Relaxed point defects in ScTe2Ag (P3m1)

Each is one defect in a periodic cell, named by the atoms that it adds and removes. Nearby atoms may have rearranged, and its site needn't be the most stable one. Unless it was free, the lattice is the bulk crystal's, which may come from another functional.

One Ag vacancy (Ag17Sc18Te36), relaxed in r2SCAN+rVV10:
71
Lattice="-12.7223 0 0 6.3612 -11.0178 0 -19.0835 11.0178 14.7689" pbc="T T T"
Sc -10.563 -3.659 0.089
Te -2.208 -8.626 1.63
Te -6.303 -8.544 1.644
Te -4.325 -4.958 1.63
Te -6.356 -1.229 1.619
Te 2.097 -8.611 1.655
Te -8.381 -4.939 1.69
Te -0.043 -4.932 1.708
Te -2.159 -1.239 1.655
Te -10.581 -1.129 1.69
Ag -2.219 -6.188 3.045
Ag -10.546 -6.114 3
Ag -8.522 -2.48 3.017
Ag -4.266 -2.539 3.043
Ag -12.678 -2.422 3
Ag -6.444 1.237 3.044
Ag -14.767 1.256 3.007
Ag -4.691 -7.611 3.812
Te -6.38 -6.101 5.598
Te -10.589 1.189 5.598
Te -10.615 -6.14 5.713
Te -2.111 -6.121 5.747
Te -12.741 -2.458 5.714
Te -8.451 -2.437 5.727
Te -4.229 -2.433 5.746
Te -14.866 1.206 5.716
Te -6.337 1.218 5.747
Sc -10.59 -3.67 7.231
Sc -12.694 0.028 7.222
Sc -10.669 3.629 7.197
Sc -14.8 3.676 7.222
Sc -14.852 -3.665 7.314
Sc -6.332 -3.715 7.271
Sc -16.959 -0.004 7.347
Sc -8.499 0.038 7.27
Sc -19.077 3.653 7.313
Te -19.107 -1.243 9.004
Te -14.797 -1.22 9.015
Te -10.616 -1.234 8.961
Te -12.732 2.438 8.976
Te -21.235 2.467 8.988
Te -16.932 2.477 9.015
Te -23.319 6.077 8.99
Te -19.05 6.135 8.993
Te -14.855 6.107 8.961
Ag -16.947 -2.469 10.398
Ag -8.519 -2.474 10.442
Ag -19.09 1.241 10.397
Ag -10.611 1.197 10.413
Ag -21.15 4.922 10.441
Ag -12.748 4.897 10.414
Ag -12.692 -2.459 10.526
Ag -14.839 1.221 10.479
Ag -16.953 4.919 10.526
Te -23.343 1.191 13.107
Te -19.096 1.22 13.115
Te -25.475 4.884 13.108
Te -21.197 4.891 13.139
Te -27.6 8.54 13.144
Te -23.325 8.546 13.115
Te -14.822 1.227 13.177
Te -16.983 4.911 13.223
Te -19.074 8.532 13.223
Sc -21.22 -0.021 14.681
Sc -16.973 -0.015 14.666
Sc -19.129 3.633 14.747
Sc -23.342 3.653 14.65
Sc -25.463 7.33 14.682
Sc -21.251 7.31 14.748
Sc -27.555 3.679 14.76
Sc -31.787 11.009 14.76
